Relaxed structures: C2/m CuAl(001) on P63/mmc SrAgP(10-10)

3 cells of CuAl(001) on 2 of SrAgP(10-10), with [130] along [0001]; the film is strained by +3.2% and −3.4% in the plane and +0.1% along its normal. The learned potential PET-MAD placed the film on the substrate, for up to three pairs of terminations. DFT then relaxed up to 6 Å on each side of the interface, with the rest of the substrate held and the rest of the film rigid, and the same atoms of each slab alone.

The interface (24 Ag, 45 Al, 45 Cu, 24 P and 24 Sr atoms), relaxed in r2SCAN+rVV10:
162
Lattice="0 8.2512 0 -8.7879 0 0 0 0 53.76" pbc="T T F"
Ag -6.59 6.186 7.067
Ag -2.196 6.186 7.067
P -8.787 6.184 8.049
P -4.393 6.184 8.049
Sr -6.587 0.007 9.38
Sr -2.193 0.007 9.38
Sr -6.59 4.12 9.378
Sr -2.197 4.12 9.378
P -4.394 2.064 10.479
P 0 2.064 10.479
Ag -4.396 6.186 10.58
Ag -0.002 6.186 10.58
Ag -6.589 2.063 11.842
Ag -2.195 2.063 11.842
P -6.593 6.192 11.842
P -2.199 6.192 11.842
Sr -4.394 0 13.107
Sr 0 0 13.107
Sr -4.394 4.126 13.107
Sr 0 4.126 13.107
P -6.591 2.063 14.375
P -2.197 2.063 14.375
Ag -6.591 6.188 14.375
Ag -2.197 6.188 14.375
Ag -4.394 2.063 15.644
Ag 0 2.063 15.644
P -4.394 6.188 15.644
P 0 6.188 15.644
Sr -6.591 0 16.912
Sr -2.197 0 16.912
Sr -6.591 4.126 16.912
Sr -2.197 4.126 16.912
P -4.394 2.063 18.18
P 0 2.063 18.18
Ag -4.394 6.188 18.18
Ag 0 6.188 18.18
Ag -6.591 2.063 19.449
Ag -2.197 2.063 19.449
P -6.591 6.188 19.449
P -2.197 6.188 19.449
Sr -4.394 0 20.717
Sr 0 0 20.717
Sr -4.394 4.126 20.717
Sr 0 4.126 20.717
P -6.591 2.063 21.986
P -2.197 2.063 21.986
Ag -6.591 6.188 21.986
Ag -2.197 6.188 21.986
Ag -4.394 2.063 23.254
Ag 0 2.063 23.254
P -4.394 6.188 23.254
P 0 6.188 23.254
Sr -6.591 0 24.523
Sr -2.197 0 24.523
Sr -6.591 4.126 24.523
Sr -2.197 4.126 24.523
P -4.4 2.062 25.781
P -0.021 2.063 25.793
Ag -4.397 6.165 25.779
Ag -0.009 6.216 25.8
Ag -6.611 2.046 26.96
Ag -2.214 2.048 27.003
P -6.61 6.205 27.095
P -2.2 6.218 27.11
Sr -0.038 4.174 28.317
Sr -4.434 8.137 28.262
Sr -4.397 4.192 28.366
Sr -0.012 8.2 28.457
P -6.514 2.105 29.419
P -2.259 2.169 29.486
Ag -4.313 1.386 30.922
Ag -6.873 4.119 30.889
Cu -1.71 3.698 31.15
Cu -7.353 1.01 31.211
Cu -1.341 1.189 31.306
Cu -4.53 6.484 31.34
Cu -7.124 6.697 31.338
Cu -4.279 3.993 31.542
Al -0.042 5.276 32.348
Al -2.736 5.351 32.617
Al -2.847 8.012 32.554
Al -8.71 2.565 32.67
Al -5.736 8.066 32.713
Al -5.767 2.568 32.817
Al -8.765 7.974 32.789
Al -2.831 2.539 33.113
Al -5.844 5.319 33.085
Cu -1.439 6.554 34.238
Cu -4.396 1.027 34.339
Cu -7.145 1.242 34.275
Cu -7.388 3.799 34.302
Cu -1.184 4.066 34.33
Cu -4.138 6.782 34.305
Al -2.42 0.131 35.583
Al -0.289 2.169 35.625
Al -5.366 2.888 35.621
Al -3.209 4.918 35.592
Cu -5.759 5.279 35.642
Al -8.274 5.658 35.601
Al -6.146 7.677 35.628
Cu -8.687 8.033 35.556
Cu -2.818 2.526 35.652
Cu -4.437 1.008 36.909
Cu -7.367 3.759 36.909
Cu -1.508 6.509 36.909
Cu -7.112 1.245 36.99
Cu -1.254 3.995 36.99
Cu -4.183 6.745 36.99
Al -2.803 2.568 38.211
Al -5.732 5.319 38.211
Al -8.662 8.069 38.211
Al -5.73 2.549 38.44
Al -8.66 5.299 38.44
Al -2.801 8.05 38.44
Al -8.655 2.528 38.665
Al -2.796 5.278 38.665
Al -5.725 8.029 38.665
Cu -1.416 1.102 39.886
Cu -4.345 3.853 39.886
Cu -7.274 6.603 39.886
Cu -4.091 1.339 39.968
Cu -7.021 4.089 39.968
Cu -1.162 6.84 39.968
Al -8.233 0.189 41.22
Cu -8.63 2.574 41.247
Al -2.374 2.939 41.22
Cu -2.772 5.324 41.247
Al -5.304 5.69 41.22
Cu -5.701 8.075 41.247
Al -6.102 2.207 41.275
Al -0.243 4.958 41.275
Al -3.173 7.708 41.275
Cu -1.457 1.057 42.526
Cu -4.386 3.808 42.526
Cu -7.316 6.558 42.526
Cu -4.125 1.316 42.577
Cu -7.055 4.066 42.577
Cu -1.196 6.817 42.577
Al -8.628 2.626 43.77
Al -2.77 5.377 43.77
Al -5.699 8.127 43.77
Al -2.737 2.623 44.028
Al -5.666 5.373 44.028
Al -8.595 8.124 44.028
Al -5.678 2.601 44.268
Al -8.607 5.351 44.268
Al -2.748 8.101 44.268
Cu -7.245 1.157 45.543
Cu -1.387 3.908 45.543
Cu -4.316 6.658 45.543
Cu -1.077 1.459 45.606
Cu -4.007 4.209 45.606
Cu -6.936 6.96 45.606
Al -5.174 0.349 46.626
Al -8.103 3.1 46.626
Al -2.244 5.85 46.626
Al -3.141 2.3 46.783
Cu -5.636 2.697 46.754
Al -6.07 5.05 46.783
Cu -8.565 5.447 46.754
Al -0.212 7.801 46.783
Cu -2.706 8.197 46.754

The strained slab of C2/m CuAl(001) alone (45 Al and 45 Cu atoms), relaxed in r2SCAN+rVV10:
90
Lattice="0 8.2512 0 -8.7879 0 0 0 0 28.8" pbc="T T F"
Cu -7.459 0.961 6.676
Cu -1.601 3.711 6.676
Cu -4.53 6.461 6.676
Cu -1.284 1.21 6.752
Cu -4.214 3.96 6.752
Cu -7.143 6.711 6.752
Al -5.825 2.526 7.804
Al -8.754 5.277 7.804
Al -2.895 8.027 7.804
Al -8.616 2.625 7.924
Al -2.757 5.375 7.924
Al -5.686 8.126 7.923
Al -2.926 2.456 8.255
Al -5.856 5.207 8.256
Al -8.785 7.957 8.256
Cu -4.441 1.049 9.581
Cu -7.115 1.275 9.593
Cu -7.37 3.799 9.581
Cu -1.256 4.026 9.593
Cu -1.511 6.55 9.581
Cu -4.186 6.776 9.593
Al -2.462 0.148 10.84
Al -5.391 2.899 10.84
Al -8.321 5.649 10.84
Al -0.315 2.177 10.88
Cu -2.851 2.539 10.893
Al -3.244 4.928 10.88
Cu -5.78 5.29 10.893
Al -6.173 7.678 10.88
Cu -8.71 8.04 10.893
Cu -4.465 1.027 12.169
Cu -7.14 1.263 12.25
Cu -7.395 3.778 12.169
Cu -1.282 4.014 12.25
Cu -1.536 6.528 12.169
Cu -4.211 6.764 12.25
Al -2.831 2.587 13.472
Al -5.76 5.338 13.472
Al -8.69 8.088 13.472
Al -5.758 2.567 13.7
Al -8.688 5.318 13.7
Al -2.829 8.068 13.7
Al -8.683 2.547 13.925
Al -2.824 5.297 13.925
Al -5.753 8.047 13.925
Cu -1.444 1.121 15.147
Cu -4.373 3.871 15.147
Cu -7.302 6.622 15.147
Cu -4.12 1.358 15.228
Cu -7.049 4.108 15.228
Cu -1.19 6.858 15.228
Al -8.261 0.207 16.48
Al -6.13 2.226 16.535
Cu -8.658 2.592 16.507
Al -2.402 2.958 16.48
Al -0.271 4.977 16.535
Cu -2.8 5.343 16.507
Al -5.332 5.708 16.48
Al -3.201 7.727 16.535
Cu -5.729 8.093 16.507
Cu -1.485 1.076 17.787
Cu -4.153 1.335 17.837
Cu -4.414 3.826 17.787
Cu -7.083 4.085 17.837
Cu -7.344 6.577 17.787
Cu -1.224 6.835 17.837
Al -8.656 2.645 19.031
Al -2.798 5.396 19.031
Al -5.727 8.146 19.031
Al -2.765 2.642 19.288
Al -5.694 5.392 19.288
Al -8.623 8.143 19.288
Al -5.706 2.619 19.528
Al -8.635 5.37 19.528
Al -2.776 8.12 19.528
Cu -7.273 1.176 20.803
Cu -1.415 3.926 20.803
Cu -4.344 6.677 20.803
Cu -1.105 1.478 20.866
Cu -4.035 4.228 20.866
Cu -6.964 6.978 20.866
Al -5.202 0.368 21.887
Al -8.131 3.119 21.887
Al -2.272 5.869 21.887
Al -3.169 2.319 22.043
Cu -5.663 2.716 22.014
Al -6.098 5.069 22.043
Cu -8.593 5.466 22.014
Al -0.24 7.82 22.043
Cu -2.734 8.216 22.014

The interface (24 Ag, 45 Al, 45 Cu, 24 P and 24 Sr atoms), relaxed in r2SCAN+rVV10:
162
Lattice="0 8.2512 0 -8.7879 0 0 0 0 53.76" pbc="T T F"
Ag -6.59 6.186 7.054
Ag -2.196 6.186 7.054
P -8.787 6.184 8.036
P -4.393 6.184 8.036
Sr -6.587 0.007 9.367
Sr -2.193 0.007 9.367
Sr -6.59 4.12 9.365
Sr -2.197 4.12 9.365
P -4.394 2.064 10.466
P 0 2.064 10.466
Ag -4.396 6.186 10.567
Ag -0.002 6.186 10.567
Ag -6.589 2.063 11.829
Ag -2.195 2.063 11.829
P -6.593 6.192 11.829
P -2.199 6.192 11.829
Sr -4.394 0 13.094
Sr 0 0 13.094
Sr -4.394 4.126 13.094
Sr 0 4.126 13.094
P -6.591 2.063 14.362
P -2.197 2.063 14.362
Ag -6.591 6.188 14.362
Ag -2.197 6.188 14.362
Ag -4.394 2.063 15.63
Ag 0 2.063 15.63
P -4.394 6.188 15.63
P 0 6.188 15.63
Sr -6.591 0 16.899
Sr -2.197 0 16.899
Sr -6.591 4.126 16.899
Sr -2.197 4.126 16.899
P -4.394 2.063 18.167
P 0 2.063 18.167
Ag -4.394 6.188 18.167
Ag 0 6.188 18.167
Ag -6.591 2.063 19.436
Ag -2.197 2.063 19.436
P -6.591 6.188 19.436
P -2.197 6.188 19.436
Sr -4.394 0 20.704
Sr 0 0 20.704
Sr -4.394 4.126 20.704
Sr 0 4.126 20.704
P -6.591 2.063 21.973
P -2.197 2.063 21.973
Ag -6.591 6.188 21.973
Ag -2.197 6.188 21.973
Ag -4.394 2.063 23.241
Ag 0 2.063 23.241
P -4.394 6.188 23.241
P 0 6.188 23.241
Sr -6.591 0 24.509
Sr -2.197 0 24.509
Sr -6.591 4.126 24.509
Sr -2.197 4.126 24.509
P -8.765 2.053 25.779
P -4.412 2.068 25.774
Ag -4.402 6.229 25.788
Ag 0 6.176 25.762
Ag -2.201 2.037 26.915
Ag -6.583 2.022 27.026
P -6.589 6.238 27.097
P -2.214 6.21 27.071
Sr -8.743 4.2 28.325
Sr -4.434 4.171 28.276
Sr -0.062 8.096 28.284
Sr -4.375 8.19 28.493
P -2.188 2.133 29.348
P -6.612 2.233 29.534
Ag -2.267 4.247 30.645
Ag -0.033 1.706 30.696
Cu -2.907 1.04 31.208
Cu -6.054 3.763 31.236
Cu -5.593 1.353 31.334
Cu -2.56 6.805 31.331
Cu -0.113 6.517 31.376
Cu -8.477 4.211 31.607
Al -6.733 5.789 32.417
Al -4.59 7.725 32.41
Al -3.933 2.922 32.51
Cu -4.242 5.319 32.535
Al -1.037 0.123 32.607
Cu -7.241 8.121 32.612
Cu -1.365 2.612 32.807
Al -7.582 2.254 32.893
Al -1.706 5.064 32.925
Cu -2.965 1.124 33.905
Cu -5.57 1.306 33.933
Cu -5.87 3.891 33.856
Cu -8.754 6.629 34.003
Cu -2.747 6.89 34.044
Cu -8.539 4.114 34.124
Al -4.244 5.395 35.172
Al -7.173 8.211 35.216
Al -1.328 2.7 35.288
Al -4.237 2.67 35.431
Al -7.095 5.453 35.433
Al -1.306 8.198 35.446
Al -7.146 2.684 35.73
Al -4.243 8.143 35.674
Al -1.302 5.43 35.765
Cu -8.711 1.224 36.939
Cu -2.853 3.975 36.939
Cu -5.782 6.725 36.939
Cu -2.599 1.461 37.021
Cu -5.528 4.211 37.021
Cu -8.458 6.961 37.021
Al -6.74 0.311 38.273
Al -4.609 2.329 38.328
Cu -7.138 2.696 38.3
Al -0.882 3.061 38.273
Al -7.539 5.08 38.328
Cu -1.279 5.446 38.3
Al -3.811 5.811 38.273
Al -1.68 7.83 38.328
Cu -4.209 8.196 38.3
Cu -8.748 1.182 39.578
Cu -2.889 3.933 39.578
Cu -5.819 6.683 39.578
Cu -2.635 1.418 39.659
Cu -5.564 4.169 39.659
Cu -8.494 6.919 39.659
Al -7.114 2.742 40.881
Al -1.255 5.492 40.881
Al -4.184 8.243 40.881
Al -1.253 2.722 41.109
Al -4.183 5.473 41.109
Al -7.112 8.223 41.109
Al -4.178 2.702 41.335
Al -7.107 5.452 41.335
Al -1.248 8.202 41.335
Cu -5.736 1.279 42.553
Cu -8.403 1.532 42.594
Cu -8.665 4.029 42.553
Cu -2.545 4.283 42.594
Cu -2.807 6.78 42.553
Cu -5.474 7.033 42.594
Cu -1.226 0.024 43.853
Al -3.754 0.386 43.889
Al -1.631 2.405 43.928
Cu -4.156 2.775 43.853
Al -6.684 3.137 43.889
Al -4.561 5.155 43.928
Cu -7.085 5.525 43.853
Al -0.825 5.887 43.889
Al -7.49 7.905 43.928
Cu -5.753 1.256 45.19
Cu -8.437 1.52 45.235
Cu -8.682 4.007 45.19
Cu -2.578 4.27 45.235
Cu -2.824 6.757 45.19
Cu -5.508 7.021 45.235
Al -1.244 0.008 46.413
Al -4.174 2.759 46.413
Al -7.103 5.509 46.413
Al -4.076 0.069 46.808
Al -1.314 2.718 46.813
Al -7.005 2.819 46.808
Al -4.243 5.469 46.813
Al -1.147 5.57 46.808
Al -7.173 8.219 46.813

The strained slab of C2/m CuAl(001) alone (45 Al and 45 Cu atoms), relaxed in r2SCAN+rVV10:
90
Lattice="0 8.2512 0 -8.7879 0 0 0 0 28.8" pbc="T T F"
Cu -3.031 1.07 6.704
Cu -5.488 1.49 6.728
Cu -5.96 3.821 6.704
Cu -8.417 4.24 6.728
Cu -0.102 6.571 6.704
Cu -2.558 6.99 6.728
Al -0.897 0.314 7.761
Al -7.601 2.268 7.803
Al -3.827 3.064 7.761
Al -1.742 5.019 7.803
Al -6.756 5.815 7.761
Al -4.672 7.769 7.803
Cu -1.332 2.658 7.939
Cu -4.261 5.408 7.939
Cu -7.19 8.159 7.939
Cu -2.926 1.174 9.231
Cu -5.855 3.925 9.231
Cu -8.785 6.675 9.231
Cu -5.612 1.386 9.27
Cu -8.541 4.136 9.27
Cu -2.683 6.886 9.27
Al -1.302 2.724 10.479
Al -4.231 5.475 10.479
Al -7.16 8.225 10.479
Al -4.209 2.722 10.671
Al -7.139 5.472 10.671
Al -1.28 8.223 10.671
Al -7.174 2.689 10.92
Al -1.315 5.439 10.92
Al -4.245 8.19 10.92
Cu -8.707 1.261 12.16
Cu -2.595 1.497 12.241
Cu -2.849 4.011 12.16
Cu -5.524 4.248 12.241
Cu -5.778 6.761 12.16
Cu -8.454 6.998 12.241
Al -6.737 0.347 13.493
Al -4.606 2.366 13.548
Cu -7.134 2.732 13.52
Al -0.878 3.098 13.493
Al -7.535 5.116 13.548
Cu -1.276 5.482 13.52
Al -3.807 5.848 13.493
Al -1.676 7.867 13.548
Cu -4.205 8.233 13.52
Cu -8.744 1.219 14.799
Cu -2.886 3.969 14.799
Cu -5.815 6.72 14.799
Cu -2.631 1.455 14.88
Cu -5.561 4.205 14.88
Cu -8.49 6.956 14.88
Al -4.181 0.028 16.101
Al -7.11 2.779 16.101
Al -1.251 5.529 16.101
Al -7.108 0.009 16.329
Al -1.249 2.759 16.329
Al -4.179 5.509 16.329
Al -4.174 2.738 16.555
Al -7.103 5.488 16.555
Al -1.245 8.239 16.555
Cu -5.732 1.316 17.773
Cu -8.399 1.569 17.814
Cu -8.662 4.066 17.773
Cu -2.541 4.319 17.814
Cu -2.803 6.816 17.773
Cu -5.47 7.07 17.814
Cu -1.223 0.061 19.073
Al -3.75 0.423 19.11
Al -1.628 2.441 19.148
Cu -4.152 2.811 19.073
Al -6.68 3.173 19.11
Al -4.557 5.191 19.148
Cu -7.081 5.562 19.073
Al -0.821 5.924 19.11
Al -7.486 7.942 19.148
Cu -5.749 1.293 20.41
Cu -8.679 4.043 20.41
Cu -2.82 6.794 20.41
Cu -8.433 1.556 20.455
Cu -2.575 4.307 20.455
Cu -5.504 7.057 20.455
Al -1.241 0.045 21.633
Al -4.17 2.795 21.633
Al -7.099 5.546 21.633
Al -7.169 0.004 22.033
Al -4.072 0.105 22.028
Al -1.31 2.755 22.033
Al -7.001 2.856 22.028
Al -4.239 5.505 22.033
Al -1.143 5.606 22.028

The interface (24 Ag, 45 Al, 45 Cu, 24 P and 24 Sr atoms), relaxed in r2SCAN+rVV10:
162
Lattice="0 8.2512 0 -8.7879 0 0 0 0 53.76" pbc="T T F"
Ag -6.59 6.186 7.021
Ag -2.196 6.186 7.021
P -8.787 6.184 8.003
P -4.393 6.184 8.003
Sr -6.587 0.007 9.334
Sr -2.193 0.007 9.334
Sr -6.59 4.12 9.332
Sr -2.197 4.12 9.332
P -4.394 2.064 10.433
P 0 2.064 10.433
Ag -4.396 6.186 10.534
Ag -0.002 6.186 10.534
Ag -6.589 2.063 11.796
Ag -2.195 2.063 11.796
P -6.593 6.192 11.796
P -2.199 6.192 11.796
Sr -4.394 0 13.061
Sr 0 0 13.061
Sr -4.394 4.126 13.061
Sr 0 4.126 13.061
P -6.591 2.063 14.329
P -2.197 2.063 14.329
Ag -6.591 6.188 14.329
Ag -2.197 6.188 14.329
Ag -4.394 2.063 15.597
Ag 0 2.063 15.597
P -4.394 6.188 15.597
P 0 6.188 15.597
Sr -6.591 0 16.866
Sr -2.197 0 16.866
Sr -6.591 4.126 16.866
Sr -2.197 4.126 16.866
P -4.394 2.063 18.134
P 0 2.063 18.134
Ag -4.394 6.188 18.134
Ag 0 6.188 18.134
Ag -6.591 2.063 19.403
Ag -2.197 2.063 19.403
P -6.591 6.188 19.403
P -2.197 6.188 19.403
Sr -4.394 0 20.671
Sr 0 0 20.671
Sr -4.394 4.126 20.671
Sr 0 4.126 20.671
P -6.591 2.063 21.94
P -2.197 2.063 21.94
Ag -6.591 6.188 21.94
Ag -2.197 6.188 21.94
Ag -4.394 2.063 23.208
Ag 0 2.063 23.208
P -4.394 6.188 23.208
P 0 6.188 23.208
Sr -6.591 0 24.476
Sr -2.197 0 24.476
Sr -6.591 4.126 24.476
Sr -2.197 4.126 24.476
P -8.777 2.06 25.725
Ag -4.413 6.26 25.723
P -4.396 2.033 25.759
Ag -8.754 6.219 25.754
Ag -2.162 1.947 26.916
Ag -6.586 2.062 26.968
P -2.18 6.294 27.014
P -6.575 6.152 27.095
Sr -4.15 4.187 28.053
Sr -0.153 4.227 28.286
Sr -0.01 8.204 28.417
Sr -4.428 8.043 28.466
P -2.287 2.163 29.415
P -6.91 2.241 29.457
Ag -6.3 4.799 30.082
Ag -4.639 2.215 30.456
Cu -1.724 3.729 31.284
Al -2.139 6.173 31.253
Al -7.308 6.758 31.331
Cu -7.651 0.947 31.378
Al -1.405 1.3 31.429
Cu -4.669 6.482 31.351
Al -8.027 3.318 31.539
Al -4.09 4.296 31.821
Al -5.375 0.31 32.087
Cu -0.497 7.67 32.542
Cu -0.221 5.199 32.708
Cu -3.082 7.914 32.729
Cu -3.388 2.181 32.807
Cu -6.33 4.958 32.798
Cu -6.038 2.465 32.868
Al -7.644 1.013 33.945
Al -1.779 3.763 33.916
Al -4.626 6.459 33.972
Al -1.747 0.967 34.242
Al -7.628 6.523 34.2
Al -4.707 3.721 34.377
Al -7.61 3.748 34.521
Al -1.712 6.47 34.455
Al -4.612 0.968 34.622
Cu -0.363 2.306 35.675
Cu -3.266 5.067 35.73
Cu -6.247 7.798 35.724
Cu -2.988 2.555 35.794
Cu -5.966 5.316 35.788
Cu -0.099 8.033 35.767
Al -2.118 0.665 37.112
Cu -4.646 1.032 37.084
Al -7.178 1.397 37.058
Al -5.047 3.416 37.112
Cu -7.575 3.782 37.084
Al -1.319 4.147 37.058
Al -7.976 6.166 37.112
Cu -1.717 6.532 37.084
Al -4.249 6.898 37.058
Cu -0.398 2.269 38.363
Cu -3.073 2.505 38.444
Cu -3.327 5.019 38.363
Cu -6.002 5.255 38.444
Cu -6.256 7.77 38.363
Cu -0.143 8.006 38.444
Al -4.622 1.078 39.666
Al -7.551 3.829 39.666
Al -1.693 6.579 39.666
Al -7.549 1.058 39.894
Al -1.691 3.809 39.894
Al -4.62 6.559 39.894
Al -1.686 1.038 40.119
Al -4.615 3.788 40.119
Al -7.545 6.538 40.119
Cu -6.164 2.363 41.341
Cu -0.305 5.113 41.341
Cu -3.235 7.863 41.341
Cu -0.052 2.599 41.422
Cu -2.981 5.349 41.422
Cu -5.911 8.1 41.422
Al -7.934 0.713 42.734
Cu -1.671 1.093 42.682
Al -4.19 1.469 42.668
Al -2.075 3.464 42.734
Cu -4.6 3.844 42.682
Al -7.119 4.22 42.668
Al -5.005 6.214 42.734
Cu -7.529 6.594 42.682
Al -1.261 6.97 42.668
Cu -6.195 2.341 43.95
Cu -0.076 2.597 43.969
Cu -0.337 5.092 43.95
Cu -3.006 5.347 43.969
Cu -3.266 7.842 43.95
Cu -5.935 8.098 43.969
Al -1.593 1.169 45.253
Al -4.522 3.919 45.253
Al -7.452 6.67 45.253
Al -4.68 1.023 45.598
Al -7.609 3.773 45.598
Al -1.751 6.524 45.598
Al -7.481 1.105 45.71
Al -1.622 3.855 45.71
Al -4.551 6.605 45.71
Cu -3.216 2.43 46.763
Cu -5.859 2.67 46.833
Cu -6.146 5.181 46.763
Cu -0.001 5.421 46.833
Cu -0.287 7.931 46.763
Cu -2.93 8.171 46.833

The strained slab of C2/m CuAl(001) alone (45 Al and 45 Cu atoms), relaxed in r2SCAN+rVV10:
90
Lattice="0 8.2512 0 -8.7879 0 0 0 0 28.8" pbc="T T F"
Cu -7.64 0.965 6.725
Al -1.338 1.359 6.692
Cu -1.781 3.715 6.725
Al -4.267 4.109 6.692
Cu -4.71 6.466 6.725
Al -7.196 6.86 6.692
Al -5.17 0.561 6.846
Al -8.1 3.312 6.846
Al -2.241 6.062 6.846
Cu -3.392 2.206 7.852
Cu -6.031 2.492 7.936
Cu -6.321 4.956 7.852
Cu -0.172 5.242 7.936
Cu -0.463 7.707 7.852
Cu -3.102 7.993 7.936
Al -7.584 1.043 9.21
Al -1.725 3.794 9.21
Al -4.655 6.544 9.21
Al -1.722 1.031 9.447
Al -4.651 3.781 9.447
Al -7.58 6.531 9.447
Al -4.633 1.029 9.721
Al -7.562 3.779 9.721
Al -1.703 6.53 9.721
Cu -0.342 2.337 10.937
Cu -3.272 5.088 10.937
Cu -6.201 7.838 10.937
Cu -3.007 2.577 10.993
Cu -5.936 5.328 10.993
Cu -0.077 8.078 10.993
Al -2.099 0.699 12.319
Cu -4.628 1.065 12.292
Al -7.159 1.43 12.265
Al -5.028 3.449 12.319
Cu -7.557 3.815 12.292
Al -1.301 4.181 12.265
Al -7.958 6.199 12.319
Cu -1.698 6.565 12.292
Al -4.23 6.931 12.265
Cu -0.379 2.302 13.57
Cu -3.308 5.052 13.57
Cu -6.238 7.803 13.57
Cu -3.054 2.538 13.651
Cu -5.983 5.288 13.651
Cu -0.125 8.039 13.651
Al -4.604 1.111 14.873
Al -7.533 3.862 14.873
Al -1.674 6.612 14.873
Al -7.531 1.091 15.101
Al -1.672 3.842 15.101
Al -4.601 6.592 15.101
Al -1.667 1.071 15.326
Al -4.597 3.821 15.326
Al -7.526 6.571 15.326
Cu -6.146 2.396 16.548
Cu -0.287 5.146 16.548
Cu -3.216 7.896 16.548
Cu -0.033 2.632 16.629
Cu -2.963 5.383 16.629
Cu -5.892 8.133 16.629
Al -7.915 0.746 17.941
Cu -1.652 1.127 17.889
Al -4.171 1.502 17.875
Al -2.057 3.497 17.941
Cu -4.582 3.877 17.889
Al -7.101 4.252 17.875
Al -4.986 6.247 17.941
Cu -7.511 6.627 17.889
Al -1.242 7.003 17.875
Cu -6.177 2.374 19.157
Cu -0.058 2.63 19.177
Cu -0.318 5.125 19.157
Cu -2.987 5.38 19.177
Cu -3.248 7.875 19.157
Cu -5.917 8.131 19.177
Al -1.574 1.202 20.46
Al -4.504 3.952 20.46
Al -7.433 6.702 20.46
Al -4.661 1.056 20.805
Al -7.591 3.806 20.805
Al -1.732 6.557 20.805
Al -7.462 1.138 20.917
Al -1.603 3.888 20.917
Al -4.533 6.638 20.917
Cu -3.198 2.463 21.97
Cu -5.841 2.703 22.04
Cu -6.127 5.214 21.97
Cu -8.77 5.454 22.04
Cu -0.269 7.964 21.97
Cu -2.911 8.204 22.04
